Relaxed structures from a DFT study of these cases:
- a Ga vacancy near the interface of amorphous Al2O3 on amorphous InGaZnO4
- a Ga vacancy with added H near the interface of amorphous Al2O3 on amorphous InGaZnO4

They can include metastable forms and reference structures, such as a clean host or a free molecule. Learned potentials proposed many of the starting structures, and made any amorphous part.

A periodic cell (Al52Ga19HIn20O158Zn20, charge -2), relaxed in r2SCAN:
270
Lattice="11 0 0 0 11 0 0 0 25.6374" pbc="T T T"
O 7.584 9.477 0.202
O 0.297 9.914 0.228
Ga 8.297 3.754 0.306
In 2.56 3.942 0.465
Zn 6.934 0.242 0.677
Zn 3.568 0.532 0.677
O 5.707 7.181 0.655
Ga 5.684 5.29 1.079
O 8.938 5.342 1.085
In 3.566 7.501 1.089
O 1.378 7.709 1.119
In 9.417 9.088 1.059
O 5.843 3.214 1.17
In 10.925 6.143 1.163
O 3.829 5.377 1.272
O 3.056 2.206 1.609
O 9.078 2.676 1.604
Zn 10.982 2.888 1.641
O 3.338 9.78 1.55
O 0.382 0.965 1.727
Zn 1.465 9.625 1.862
O 0.904 4.485 2.168
O 5.764 0.281 2.288
O 9.638 7.532 2.537
O 8.79 10.583 2.461
Ga 5.802 2.098 2.578
O 6.365 5.54 2.863
Zn 8.415 5.81 2.969
Ga 10.365 0.284 3.096
O 4.246 7.675 3.103
Ga 2.817 2.023 3.411
Zn 8.833 2.858 3.519
O 0.397 9.717 3.509
In 4.257 9.863 3.46
O 1.062 6.742 3.715
O 7.172 2.006 3.808
O 4.573 2.647 3.874
O 2.841 0.322 4.03
Zn 4.974 4.659 4.001
Ga 1.323 4.89 3.959
Ga 10.714 7.975 3.997
In 7.371 10.89 4.175
O 1.6 3.005 4.328
O 9.294 4.546 4.254
In 5.982 7.294 4.326
Zn 2.868 7.131 4.376
O 6.029 9.352 4.363
O 10.084 1.447 4.483
O 3.184 5.18 4.544
O 7.869 6.879 5.041
Zn 1.611 10.234 5.087
O 2.978 8.877 5.173
Ga 5.622 2.373 5.55
O 6.166 4.152 5.493
O 8.745 10.042 5.509
Zn 0.053 2.946 5.635
O 10.575 8.078 5.784
O 6.396 0.778 5.926
O 0.791 4.9 5.86
In 8.214 4.957 5.984
O 4.986 6.872 6.156
In 2.713 4 6.348
In 9.732 0.534 6.533
O 4.051 2.313 6.587
In 8.598 8.235 6.68
O 0.742 10.7 6.74
Zn 0.224 6.51 6.759
O 9.594 2.643 6.963
In 3.837 8.364 7.035
O 1.376 2.487 7.135
Zn 2.694 0.953 7.347
O 9.347 6.263 7.401
Zn 5.575 5.509 7.483
O 1.695 7.658 7.626
O 3.969 10.422 7.577
O 7.323 4.452 7.808
In 6.163 10.822 7.766
O 3.912 4.58 7.915
O 6.938 8.808 7.888
Ga 0.764 9.266 7.942
O 8.319 0.405 8.124
In 8.01 2.552 8.498
O 5.998 1.916 8.599
Ga 4.377 2.869 8.557
O 10.03 9.002 8.595
In 0.192 3.05 8.8
Zn 8.443 5.51 9.052
O 4.109 8.218 9.125
O 3.207 1.51 9.252
O 5.911 6.134 9.34
O 1.814 9.814 9.38
O 10.821 1.1 9.47
Zn 2.278 7.33 9.55
O 9.369 3.782 9.615
Ga 3.722 9.988 9.672
In 6.246 8.143 9.828
O 1.677 3.894 9.927
O 5.578 10.443 9.863
In 9.242 10.885 9.96
Zn 1.54 0.566 10.112
Ga 9.979 7.864 10.139
O 0.459 6.862 10.335
O 8.338 7.016 10.271
O 4.634 3.54 10.355
Zn 5.987 1.372 10.53
O 7.984 1.488 10.579
Ga 4.748 5.434 10.592
O 3.111 6.261 10.859
Ga 2.946 2.952 11.022
O 9.748 9.362 11.278
In 1.321 5.275 11.556
O 3.374 9.84 11.608
O 2.076 1.468 11.659
In 9.174 2.804 11.676
O 6.185 8.647 11.879
Zn 7.574 6.232 12.009
O 10.948 3.689 12.15
O 5.632 5.875 12.155
O 5.239 1.239 12.262
Zn 5.177 10.285 12.28
O 8.195 4.476 12.434
O 2.917 4.077 12.501
H 3.601 7.122 12.499
O 10.134 1.114 12.783
Ga 0.957 1.348 13.053
Ga 9.834 8.908 13.073
Ga 2.402 9.256 13.096
Zn 4.45 4.81 13.327
O 3.341 7.574 13.325
O 8.403 7.671 13.299
O 0.63 8.318 13.309
O 0.702 5.581 13.635
Ga 6.721 8.406 13.65
Ga 5.972 1.998 13.706
O 7.828 2.164 13.841
Al 0.009 4.009 13.882
O 1.551 10.795 13.853
O 5.914 3.789 14.096
Al 7.78 4.028 14.079
O 6.34 10.172 14.069
O 0.975 2.621 14.36
Al 0.747 7.031 14.537
O 9.549 9.917 14.574
In 9.351 1.029 14.79
O 9.51 3.9 14.852
O 7.497 5.558 15.045
O 3.174 9.276 15.005
O 4.162 5.729 15.223
Al 3.732 7.561 15.199
O 5.787 7.617 15.188
O 5.357 1.423 15.401
O 10.308 7.239 15.532
O 2.062 6.82 15.644
Al 1.984 10.447 15.561
Al 6.249 10.91 15.65
O 3.101 3.423 15.827
Al 5.845 5.705 15.777
Al 8.75 6.471 15.942
Al 2.535 5.099 16.044
Al 9.894 8.954 16.027
Al 1.432 2.553 16.097
O 7.884 0.29 16.239
O 2.25 1.001 16.277
O 0.528 9.667 16.34
Al 4.635 2.771 16.383
O 0.737 4.291 16.384
O 8.273 8.191 16.363
O 10.55 1.889 16.46
Al 9.864 3.601 16.666
O 5.74 4.133 16.774
O 5.599 9.748 16.788
Al 6.576 8.204 16.893
O 8.081 2.842 17.206
O 8.962 5.181 17.182
O 4.003 7.695 17.25
O 6.634 6.39 17.369
Al 7.296 4.378 17.581
O 2.785 10.187 17.7
Al 7.932 1.184 17.758
O 2.63 5.265 17.824
Al 4.246 9.326 17.816
O 4.32 1.947 17.908
Al 1.036 9.598 18.05
Al 2.668 1.057 18.119
O 1.571 2.554 18.081
Al 2.799 6.919 18.306
Al 1.157 4.352 18.428
O 10.311 3.508 18.51
O 1.417 7.964 18.541
O 10.223 9.103 18.532
O 6.518 0.559 18.636
Al 10.916 1.805 18.654
O 6.795 8.517 18.692
O 0.887 0.199 18.832
O 9.345 0.833 18.757
O 0.13 5.774 18.828
Al 7.232 6.801 19.122
Al 9.484 5.06 19.191
Al 10.723 7.451 19.245
O 7.488 4.753 19.311
Al 5.143 1.53 19.447
O 8.966 6.847 19.352
O 4.594 9.358 19.618
Al 9.511 10.307 19.631
Al 6.419 9.985 19.757
O 3.369 0.902 19.875
O 3.493 6.779 19.933
O 1.867 4.283 20.265
O 5.982 6.409 20.34
O 6.01 2.816 20.439
O 0.458 1.907 20.46
O 8.022 10.185 20.497
Al 0.995 0.196 20.714
Al 4.875 7.78 20.735
Al 6.181 4.64 20.753
O 2.101 9.763 20.843
O 5.598 0.365 20.865
O 9.795 4.718 20.928
Al 3.788 10.489 20.926
Al 2.959 5.48 20.993
O 0.146 7.481 20.976
O 10.466 10.359 21.075
Al 1.322 3.045 21.41
O 6.226 8.789 21.461
O 4.388 4.583 21.594
Al 6.61 1.672 21.801
Al 0.086 5.789 21.787
Al 1.696 8.173 21.756
O 3.643 8.251 22.008
O 1.861 6.28 22.132
Al 7.614 9.629 22.12
O 8.28 2.344 22.234
O 7.207 4.861 22.284
Al 8.89 4.2 22.366
O 1.022 0.445 22.535
O 2.703 2.467 22.455
O 0.469 3.987 22.617
O 3.888 10.948 22.743
Al 4.152 3.385 22.883
Al 10.63 10.235 22.863
O 7.004 0.109 23.002
O 9.073 9.079 22.983
O 5.626 2.422 23.106
O 9.813 5.952 23.072
Al 2.487 0.874 23.291
O 0.778 8.841 23.266
O 5.039 6.427 23.6
Al 4.155 7.894 23.634
Al 6.593 5.749 23.699
Al 5.364 10.82 23.729
Al 9.289 7.465 23.754
Al 8.712 1.724 23.858
O 10.009 0.535 24.175
O 9.322 3.55 24.183
O 7.591 7.155 24.189
O 5.368 9.116 24.247
Al 0.107 3.941 24.308
O 4.055 3.476 24.655
O 2.835 8.027 24.761
O 2.166 0.557 24.955
Al 5.716 2.652 25.006
Al 1.053 8.389 25.009
O 6.689 4.593 25.082
O 5.202 0.817 25.2
O 7.511 1.956 25.167
O 0.983 5.16 25.202
O 10.262 7.671 25.226
Al 6.566 8.212 25.2
O 0.585 2.586 25.333
Al 0.457 0.747 25.497

A periodic cell (Al52Ga19HIn20O158Zn20), relaxed in r2SCAN:
270
Lattice="11 0 0 0 11 0 0 0 25.6374" pbc="T T T"
O 7.591 9.48 0.217
Ga 8.305 3.751 0.315
O 0.296 9.918 0.252
In 2.578 3.941 0.484
Zn 6.949 0.248 0.678
Zn 3.567 0.524 0.668
O 5.72 7.186 0.676
Ga 5.698 5.295 1.091
O 8.964 5.331 1.099
In 3.579 7.5 1.09
O 1.391 7.711 1.135
In 9.42 9.083 1.069
O 5.866 3.215 1.186
In 10.945 6.144 1.167
O 3.843 5.376 1.306
O 3.085 2.194 1.621
O 9.076 2.665 1.622
Zn 10.98 2.892 1.645
O 3.35 9.787 1.571
O 0.404 0.972 1.749
Zn 1.473 9.623 1.869
O 0.916 4.476 2.186
O 5.818 0.275 2.332
O 8.799 10.585 2.483
Ga 5.805 2.099 2.588
O 9.636 7.531 2.558
O 6.378 5.538 2.892
Zn 8.431 5.802 2.963
Ga 10.375 0.29 3.101
O 4.261 7.676 3.116
Ga 2.826 2.004 3.414
Zn 8.825 2.856 3.523
O 0.4 9.714 3.522
In 4.274 9.858 3.473
O 1.049 6.727 3.742
O 7.148 2.043 3.864
O 4.577 2.652 3.893
Zn 4.973 4.66 3.997
Ga 1.33 4.877 3.971
Ga 10.713 7.975 4.012
O 2.875 0.319 4.079
In 7.372 10.885 4.162
O 9.294 4.537 4.274
In 5.986 7.294 4.346
O 1.629 2.991 4.356
Zn 2.861 7.125 4.35
O 6.022 9.353 4.429
O 10.086 1.446 4.504
O 3.189 5.176 4.565
O 7.87 6.88 5.078
Zn 1.616 10.204 5.067
O 2.971 8.847 5.196
Ga 5.652 2.357 5.534
O 8.741 10.025 5.519
Zn 0.067 2.928 5.634
O 6.126 4.171 5.566
O 10.604 8.086 5.814
O 0.804 4.867 5.882
O 6.459 0.788 5.956
In 8.225 4.963 5.992
O 4.998 6.834 6.188
In 2.739 3.957 6.333
In 9.733 0.518 6.52
O 4.072 2.239 6.602
In 8.607 8.22 6.682
O 0.78 10.706 6.746
Zn 0.25 6.487 6.751
O 9.642 2.618 7.017
In 3.815 8.29 7.045
O 1.415 2.457 7.15
Zn 2.674 0.872 7.274
Zn 5.585 5.394 7.423
O 9.374 6.246 7.413
O 4.015 10.345 7.57
O 1.698 7.633 7.654
In 6.213 10.777 7.742
O 7.355 4.433 7.836
O 3.929 4.477 7.947
O 6.944 8.77 7.901
Ga 0.744 9.236 7.896
O 8.34 0.395 8.139
In 8.017 2.533 8.521
O 6.008 1.86 8.647
Ga 4.358 2.733 8.553
O 10.013 9.001 8.572
In 0.179 3.001 8.763
Zn 8.51 5.482 9.052
O 3.234 1.262 9.224
O 4.045 8.227 9.19
O 5.846 6.119 9.298
O 1.783 9.725 9.39
O 10.855 1.081 9.524
O 9.396 3.769 9.648
Ga 3.733 10.117 9.603
Zn 2.248 7.519 9.654
In 6.222 8.127 9.816
O 5.629 10.371 9.877
O 1.608 3.871 9.966
In 9.254 10.896 9.974
Ga 9.942 7.893 10.111
Zn 1.54 0.488 10.161
O 0.463 6.926 10.325
O 8.322 7.003 10.253
O 4.538 3.474 10.355
Zn 6.038 1.296 10.55
Ga 4.675 5.364 10.476
O 8.007 1.499 10.595
O 3.044 6.215 10.808
Ga 2.871 2.992 11.055
O 9.719 9.359 11.275
In 1.162 5.307 11.53
O 3.347 9.857 11.579
O 2.086 1.484 11.666
In 9.192 2.809 11.712
O 6.089 8.492 11.928
Zn 7.582 6.278 12.009
O 5.579 5.799 12.076
O 5.239 1.186 12.247
O 10.928 3.72 12.273
Zn 5.141 10.222 12.285
O 8.179 4.515 12.401
O 2.904 4.231 12.476
H 3.721 7.179 12.508
O 10.129 1.085 12.765
Ga 0.944 1.305 13.049
Ga 9.848 8.939 13.079
Ga 2.412 9.267 13.1
O 3.37 7.586 13.313
O 8.404 7.7 13.28
O 0.641 8.349 13.287
Zn 4.459 4.835 13.354
O 0.666 5.654 13.578
Ga 5.983 1.973 13.67
Ga 6.741 8.424 13.7
O 7.83 2.18 13.79
O 1.57 10.79 13.862
O 5.916 3.789 13.995
O 6.339 10.191 14.048
Al 0.102 4.064 14.073
Al 7.792 4.051 14.057
O 1.065 2.59 14.3
Al 0.747 7.073 14.526
O 9.55 9.934 14.582
In 9.345 1.046 14.787
O 9.476 3.873 14.835
O 7.488 5.585 15.013
O 3.202 9.291 14.989
O 4.184 5.741 15.195
Al 3.744 7.579 15.205
O 5.794 7.638 15.202
O 5.37 1.449 15.375
O 10.31 7.263 15.524
O 2.078 6.839 15.607
Al 2.019 10.456 15.581
Al 6.242 10.924 15.646
O 3.13 3.449 15.799
Al 5.856 5.752 15.803
Al 8.75 6.493 15.93
O 0.722 4.322 16.031
Al 2.505 5.11 16.011
Al 9.906 8.976 16.046
Al 1.464 2.565 16.053
O 7.877 0.318 16.223
O 2.283 1.024 16.27
O 8.274 8.213 16.349
O 0.547 9.679 16.33
O 10.573 1.915 16.426
Al 4.647 2.785 16.38
Al 9.841 3.605 16.646
O 5.772 4.145 16.73
O 5.601 9.758 16.784
Al 6.596 8.231 16.915
O 8.1 2.853 17.212
O 8.97 5.196 17.156
O 3.999 7.689 17.242
O 6.648 6.408 17.371
Al 7.309 4.389 17.583
O 2.796 10.193 17.662
Al 7.933 1.193 17.759
O 2.552 5.266 17.79
Al 4.249 9.323 17.819
O 4.336 1.975 17.904
O 1.581 2.618 18.023
Al 1.048 9.616 18.043
Al 2.681 1.08 18.108
Al 2.789 6.914 18.305
O 10.357 3.546 18.465
O 1.421 7.979 18.535
O 10.232 9.127 18.515
O 6.523 0.569 18.632
Al 10.932 1.822 18.62
Al 1.201 4.348 18.599
O 9.366 0.848 18.733
O 6.808 8.53 18.699
O 0.922 0.236 18.799
O 0.157 5.78 18.868
Al 7.246 6.812 19.135
Al 9.495 5.079 19.196
O 7.509 4.771 19.306
O 8.985 6.864 19.332
Al 10.737 7.472 19.252
Al 5.155 1.548 19.449
O 4.594 9.364 19.613
Al 9.513 10.326 19.626
Al 6.421 9.996 19.771
O 3.375 0.921 19.859
O 3.5 6.76 19.922
O 1.914 4.269 20.313
O 5.992 6.416 20.344
O 0.486 1.941 20.422
O 6.025 2.83 20.443
O 8.03 10.21 20.498
Al 1.012 0.222 20.695
Al 4.879 7.788 20.733
Al 6.192 4.65 20.774
O 2.114 9.784 20.838
O 5.597 0.38 20.86
O 9.807 4.726 20.926
Al 3.8 10.513 20.922
Al 2.984 5.499 21.038
O 0.151 7.507 20.983
O 10.485 10.382 21.055
O 6.232 8.807 21.447
Al 1.329 3.029 21.455
O 4.409 4.597 21.624
Al 6.622 1.681 21.812
Al 0.083 5.811 21.798
Al 1.702 8.197 21.765
O 3.644 8.237 22.007
O 1.853 6.293 22.14
Al 7.622 9.64 22.122
O 8.294 2.353 22.242
O 7.221 4.871 22.295
Al 8.907 4.21 22.378
O 1.027 0.492 22.512
O 2.721 2.477 22.482
O 0.46 3.987 22.63
O 3.896 10.951 22.744
Al 4.169 3.393 22.908
Al 10.64 10.259 22.852
O 7.006 0.116 23
O 9.087 9.091 22.975
O 5.639 2.425 23.12
O 9.811 5.965 23.072
Al 2.494 0.873 23.295
O 0.796 8.877 23.271
O 5.049 6.435 23.621
Al 4.161 7.9 23.64
Al 6.605 5.757 23.714
Al 5.371 10.826 23.736
Al 9.294 7.479 23.759
Al 8.727 1.734 23.866
O 10.026 0.541 24.176
O 9.332 3.557 24.202
O 7.6 7.167 24.199
Al 0.119 3.938 24.326
O 5.374 9.121 24.252
O 4.073 3.48 24.679
O 2.84 8.035 24.768
O 2.163 0.542 24.954
Al 5.73 2.652 25.02
Al 1.06 8.403 25.015
O 6.702 4.601 25.101
O 5.213 0.815 25.218
O 7.523 1.957 25.175
O 1.002 5.155 25.216
O 10.277 7.676 25.229
Al 6.57 8.217 25.21
O 0.596 2.582 25.351
Al 0.461 0.746 25.509

A periodic cell (Al52Ga19HIn20O158Zn20, charge +2), relaxed in r2SCAN:
270
Lattice="11 0 0 0 11 0 0 0 25.6374" pbc="T T T"
O 7.589 9.478 0.219
Ga 8.295 3.753 0.296
O 0.288 9.915 0.258
In 2.581 3.946 0.482
Zn 6.955 0.241 0.703
Zn 3.556 0.525 0.666
O 5.709 7.181 0.673
Ga 5.694 5.292 1.091
O 8.959 5.325 1.106
In 3.57 7.496 1.096
In 9.416 9.085 1.069
O 5.87 3.22 1.188
In 10.944 6.147 1.169
O 1.387 7.713 1.151
O 3.841 5.371 1.325
O 3.081 2.198 1.619
O 9.085 2.711 1.634
Zn 10.998 2.895 1.649
O 3.335 9.794 1.574
O 0.389 0.974 1.75
Zn 1.46 9.625 1.878
O 0.905 4.492 2.193
O 5.811 0.279 2.356
O 8.765 10.612 2.462
Ga 5.778 2.109 2.588
O 9.618 7.541 2.562
O 6.368 5.544 2.893
Zn 8.425 5.815 2.969
Ga 10.345 0.298 3.09
O 4.239 7.685 3.12
Ga 2.81 2.021 3.409
Zn 8.799 2.864 3.527
O 0.371 9.727 3.525
In 4.256 9.872 3.467
O 1.008 6.735 3.776
O 7.119 2.062 3.876
O 4.557 2.677 3.89
Zn 4.937 4.682 3.982
Ga 1.306 4.885 3.98
Ga 10.683 7.997 4.022
O 2.874 0.343 4.088
In 7.331 10.888 4.147
O 1.609 3.004 4.349
O 9.283 4.541 4.274
Zn 2.826 7.142 4.33
In 5.982 7.299 4.313
O 10.055 1.458 4.492
O 5.983 9.357 4.46
O 3.162 5.198 4.584
O 7.864 6.881 5.057
Zn 1.592 10.262 5.055
O 2.922 8.868 5.186
Ga 5.653 2.376 5.509
O 8.708 10.019 5.488
Zn 0.05 2.92 5.613
O 6.11 4.197 5.554
O 10.569 8.104 5.836
O 0.774 4.861 5.899
O 6.422 0.79 5.952
In 8.192 4.955 5.979
O 5.013 6.857 6.171
In 2.72 3.985 6.351
In 9.689 0.527 6.483
O 4.086 2.297 6.612
Zn 0.179 6.473 6.725
In 8.553 8.225 6.657
O 0.714 10.718 6.716
O 9.608 2.635 7.007
In 3.817 8.319 6.979
O 1.393 2.456 7.123
Zn 2.679 0.934 7.298
Zn 5.572 5.439 7.416
O 9.312 6.25 7.415
O 1.649 7.607 7.624
O 3.963 10.38 7.604
In 6.179 10.783 7.74
O 7.308 4.416 7.827
Ga 0.707 9.231 7.834
O 6.913 8.776 7.902
O 3.913 4.546 7.971
O 8.31 0.389 8.108
In 7.989 2.516 8.531
Ga 4.403 2.799 8.529
O 9.992 9.008 8.57
O 5.991 1.822 8.672
In 0.118 3.031 8.71
Zn 8.432 5.477 9.049
O 3.999 8.121 9.102
O 3.185 1.483 9.252
O 5.872 6.112 9.342
O 1.746 9.793 9.294
Zn 2.232 7.283 9.494
O 10.777 1.15 9.552
Ga 3.664 9.962 9.554
O 9.337 3.775 9.656
In 6.214 8.124 9.815
O 1.573 3.847 9.919
O 5.554 10.288 9.886
In 9.241 10.861 9.917
Zn 1.495 0.541 10.042
Ga 9.969 7.879 10.079
O 0.447 6.851 10.282
O 8.331 7.018 10.26
O 4.593 3.489 10.363
Ga 4.63 5.347 10.443
Zn 6.001 1.228 10.565
O 7.978 1.434 10.603
O 3.01 6.179 10.821
Ga 2.877 2.876 10.904
O 9.748 9.35 11.257
O 3.288 9.752 11.45
In 1.141 5.208 11.499
O 2.067 1.4 11.636
In 9.173 2.745 11.705
Zn 7.835 6.264 12.031
O 5.962 8.39 12.003
O 5.495 5.844 12.124
H 5.316 6.818 12.17
O 5.199 1.098 12.267
O 10.897 3.661 12.291
Zn 5.054 10.148 12.313
O 2.87 4.106 12.389
O 8.133 4.465 12.387
O 10.151 1.017 12.798
Ga 2.123 9.389 12.771
Ga 0.95 1.331 13.034
Ga 9.796 8.991 13.063
O 0.625 8.331 13.206
O 8.393 7.73 13.277
Zn 4.359 4.691 13.382
O 0.678 5.638 13.547
Ga 5.974 1.913 13.671
Ga 6.723 8.423 13.741
O 7.829 2.138 13.759
O 3.53 8.651 13.892
O 1.662 10.78 13.877
O 5.892 3.733 13.997
Al 7.763 4.004 14.047
Al 0.095 4.046 14.076
O 6.352 10.177 14.085
O 1.076 2.576 14.309
Al 0.746 7.061 14.489
O 9.59 9.921 14.606
In 9.347 1.047 14.801
O 9.465 3.832 14.838
O 7.508 5.574 14.979
O 4.207 5.748 15.178
O 3.402 9.314 15.238
O 5.812 7.616 15.268
O 5.378 1.412 15.393
O 2.126 6.869 15.524
O 10.33 7.249 15.497
Al 3.842 7.528 15.46
Al 2.02 10.483 15.61
Al 6.265 10.904 15.687
O 3.152 3.462 15.784
Al 5.898 5.711 15.792
Al 8.77 6.465 15.924
O 0.738 4.34 15.99
Al 2.49 5.107 16.003
Al 1.476 2.579 16.058
Al 9.929 8.955 16.073
O 7.904 0.305 16.243
O 2.303 1.042 16.269
O 0.593 9.641 16.31
O 10.597 1.913 16.441
Al 4.667 2.774 16.371
O 8.306 8.184 16.354
Al 9.825 3.583 16.658
O 5.795 4.131 16.724
O 5.64 9.722 16.827
Al 6.651 8.207 16.961
O 8.11 2.841 17.235
O 8.982 5.181 17.153
O 4.012 7.655 17.323
O 6.674 6.379 17.383
Al 7.318 4.381 17.607
O 2.831 10.159 17.583
Al 7.949 1.179 17.782
O 2.538 5.279 17.777
O 4.354 1.978 17.904
Al 4.289 9.314 17.875
O 1.603 2.628 18.016
Al 1.073 9.602 18.038
Al 2.704 1.091 18.11
Al 2.79 6.888 18.385
O 10.377 3.542 18.467
O 1.438 7.974 18.55
O 10.245 9.118 18.476
O 6.536 0.548 18.641
Al 10.952 1.811 18.61
Al 1.214 4.336 18.623
O 9.394 0.829 18.733
O 6.836 8.504 18.733
O 0.972 0.228 18.771
O 0.173 5.774 18.881
Al 9.51 5.063 19.217
Al 7.262 6.782 19.168
O 7.532 4.765 19.325
O 9.007 6.854 19.346
Al 10.747 7.465 19.255
Al 5.173 1.536 19.453
O 4.608 9.343 19.642
Al 9.521 10.305 19.623
O 3.402 0.892 19.841
Al 6.44 9.978 19.804
O 3.51 6.737 19.973
O 1.922 4.262 20.328
O 0.509 1.925 20.404
O 6.035 2.818 20.447
O 5.998 6.396 20.363
O 8.05 10.205 20.515
Al 1.032 0.206 20.688
Al 6.192 4.63 20.799
Al 4.9 7.768 20.782
O 2.135 9.776 20.834
O 5.611 0.367 20.872
O 9.82 4.712 20.941
Al 3.819 10.505 20.944
O 0.178 7.489 20.985
O 10.517 10.341 21.034
Al 2.993 5.474 21.083
Al 1.332 3.008 21.465
O 6.253 8.798 21.462
O 4.418 4.574 21.645
Al 6.632 1.67 21.821
Al 0.091 5.787 21.828
Al 1.723 8.203 21.788
O 3.651 8.245 22.027
Al 7.639 9.636 22.144
O 8.301 2.344 22.244
O 1.855 6.292 22.162
O 7.226 4.86 22.305
Al 8.904 4.193 22.389
O 1.029 0.489 22.499
O 2.727 2.46 22.481
O 0.475 3.981 22.637
Al 10.649 10.253 22.848
O 3.905 10.949 22.755
Al 4.176 3.366 22.921
O 7.022 0.113 23.017
O 9.107 9.084 22.978
O 5.646 2.402 23.131
O 9.813 5.959 23.08
Al 2.493 0.86 23.298
O 0.808 8.878 23.276
O 5.053 6.441 23.602
Al 6.606 5.758 23.715
Al 4.164 7.906 23.662
Al 9.296 7.473 23.769
Al 5.381 10.831 23.753
Al 8.724 1.715 23.869
O 10.032 0.534 24.169
O 9.334 3.551 24.202
O 7.601 7.168 24.205
Al 0.12 3.931 24.334
O 5.376 9.125 24.263
O 4.078 3.47 24.686
O 2.836 8.027 24.779
O 2.154 0.53 24.954
Al 5.732 2.642 25.031
Al 1.059 8.403 25.026
O 6.7 4.604 25.101
O 5.22 0.812 25.239
O 7.534 1.957 25.191
O 1.002 5.152 25.22
O 10.281 7.669 25.236
Al 6.57 8.216 25.217
O 0.594 2.577 25.357
Al 0.455 0.742 25.509
